Relaxed surfaces of Cu2ZnSiTeS3 (P1)

Miller indices refer to the conventional cell with roughly a = 5.4 Å, b = 5.4 Å, c = 6.5 Å, alpha = 65.5°, beta = 65.5°, gamma = 90.0°. A slab's termination, or an adsorbate's site, needn't be the most stable one. Unless it was free, the lattice is the bulk crystal's, which may come from another functional.

A (001) slab (12 Cu, 18 S, 6 Si, 6 Te and 6 Zn atoms), relaxed in r2SCAN+rVV10 with the first 20 atoms held:
48
Lattice="5.3927 0 0 0.1363 10.8483 0 0 0 30.1914" pbc="T T F"
Zn 0.036 2.429 12.421
Zn 0.104 7.853 12.421
Cu 2.485 5.415 12.48
Cu 2.553 10.839 12.48
S 3.846 1.277 13.704
S 1.39 3.815 13.702
S 3.914 6.701 13.704
S 1.458 9.239 13.702
Si 2.67 2.593 14.923
Cu 5.211 5.113 14.853
Si 2.738 8.017 14.923
Cu 5.279 10.537 14.853
S 3.906 3.785 16.184
S 3.974 9.209 16.184
Te 1.19 1.203 16.303
Te 1.258 6.627 16.303
Zn 2.691 5.048 17.712
Zn 2.759 10.472 17.712
Cu 5.072 2.61 17.771
Cu 5.141 8.034 17.771
S 0.991 4.496 7.956
S 4.121 0.897 8.168
Cu 5.188 2.734 8.174
S 1.388 9.482 8.228
Zn 3.181 4.434 8.438
S 3.988 6.612 8.373
Cu 2.572 8.047 9.498
Si 0.257 10.656 9.451
Si 5.433 5.639 9.563
Cu 2.973 2.141 9.65
S 1.261 1.178 10.838
S 1.363 6.643 10.891
Te 4.017 4.068 11.027
Te 4.09 9.439 11.011
S 3.962 1.039 19.032
S 1.21 3.802 18.988
S 4.037 6.422 19.01
S 1.146 9.339 19.019
Si 5.386 5.12 20.132
Cu 2.641 8.005 20.255
Si 5.478 10.763 20.323
Cu 2.589 2.397 20.362
S 1.072 6.605 21.279
S 1.07 1.146 21.524
Te 4.328 3.661 21.914
Te 3.816 9.584 21.937
Cu 2.62 5.335 22.004
Zn 4.342 7.119 22.026

A (1-11) slab (8 Cu, 12 S, 4 Si, 4 Te and 4 Zn atoms), relaxed in r2SCAN+rVV10 with the first 11 atoms held:
32
Lattice="6.5069 0 0 0.1143 7.696 0 0 0 26.4373" pbc="T T F"
Cu 1.974 0.27 12.33
Cu 5.666 5.905 12.303
Si 2.087 3.848 12.369
Zn 5.332 2.055 12.588
S 3.071 2.117 13.124
S 0.071 3.971 13.093
Te 3.271 5.86 13.127
S 6.362 0.102 13.311
Cu 3.398 2.112 15.394
Cu 6.327 4.174 15.421
Si 6.325 0.056 15.459
S 4.167 7.259 7.024
Si 4.324 7.547 8.956
Zn 1.096 5.917 9.747
Cu 1.285 1.884 9.813
Cu 4.25 4.129 9.821
Te 5.352 1.926 9.905
S 5.408 5.952 10.045
S 2.4 7.689 10.047
S 2.09 3.892 10.195
Zn 3.173 5.927 15.692
S 4.299 0.179 16.157
S 0.91 6.006 16.245
Te 1.028 2.051 16.297
S 4.199 4.01 16.434
Cu 4.61 0.323 18.361
Cu 0.64 5.556 18.399
Si 4.026 4.025 18.622
Zn 0.465 2.692 18.696
S 2.027 4.144 19.436
S 4.904 2.247 19.469
Te 5.077 5.99 19.766

A (112) slab (8 Cu, 12 S, 4 Si, 4 Te and 4 Zn atoms), relaxed in r2SCAN+rVV10 with the first 11 atoms held:
32
Lattice="6.6131 0 0 0.0426 7.6007 0 0 0 26.424" pbc="T T F"
Cu 0.827 1.649 11.017
Si 3.901 3.776 11.006
Zn 0.799 5.842 10.988
S 3.88 3.791 13.136
S 0.655 1.734 13.288
S 0.661 5.803 13.307
Te 3.935 7.509 13.289
Cu 1.698 3.77 13.827
Zn 5.081 2.032 14.067
Cu 5.153 5.44 14.095
Si 1.614 7.566 14.085
Te 1.9 7.547 6.689
S 5.299 5.887 6.937
S 5.305 1.774 7.013
Cu 5.683 3.87 7.756
Si 6.281 7.573 7.802
Zn 3.34 1.454 8.081
Cu 3.426 6.139 8.13
S 6.239 0.005 9.993
Te 6.238 3.714 10.199
S 2.961 5.556 10.195
S 2.93 1.974 10.261
Cu 4.09 7.554 10.696
S 1.621 7.539 16.25
S 5.023 1.944 16.386
S 5.055 5.537 16.357
Te 1.476 3.644 16.518
Cu 2.897 1.651 16.634
Cu 6.022 7.532 16.577
Zn 2.859 5.675 16.679
Si 5.731 3.75 17.512
S 5.346 3.761 19.43

A (1-11) slab (12 Cu, 18 S, 6 Si, 6 Te and 6 Zn atoms), relaxed in r2SCAN+rVV10 with the first 16 atoms held:
48
Lattice="6.5069 0 0 0.1143 7.696 0 0 0 32.618" pbc="T T F"
S 6.362 0.102 13.311
Cu 3.398 2.112 15.394
Cu 6.327 4.174 15.421
Si 6.325 0.056 15.459
Zn 3.178 5.958 15.678
S 4.309 0.178 16.183
Te 1.003 2.068 16.217
S 0.917 6.02 16.214
S 4.208 4.005 16.401
Cu 4.059 0.381 18.511
Si 4.171 3.959 18.55
Cu 1.244 6.015 18.484
Zn 0.91 2.165 18.769
S 5.156 2.227 19.304
S 2.155 4.081 19.273
Te 5.356 5.971 19.307
S 3.078 6.442 7.596
Zn 1.387 5.999 9.219
Si 4.071 7.307 9.228
Te 5.322 1.83 9.451
Cu 4.277 4.097 9.784
Cu 1.261 1.877 9.874
S 5.59 5.88 9.94
S 2.088 3.895 10.228
S 2.227 0.012 10.459
Zn 5.397 2.024 12.176
Cu 5.768 5.877 12.223
Si 2.099 3.865 12.399
Cu 2.014 0.317 12.69
S 3.23 2.173 13.127
S 0.063 3.905 13.078
Te 3.386 5.845 13.156
S 1.968 0.205 19.452
Si 1.903 0.116 21.612
Cu 5.529 2.284 21.561
Cu 1.938 4.175 21.629
Zn 5.254 6.044 21.869
S 6.392 0.296 22.305
S 2.987 6.067 22.408
Te 3.152 2.085 22.481
S 6.301 4.139 22.618
Cu 0.192 0.424 24.513
Cu 2.712 5.656 24.57
Si 6.106 4.131 24.802
Zn 2.548 2.789 24.852
S 0.481 2.348 25.63
S 4.102 4.244 25.605
Te 0.645 6.102 25.939
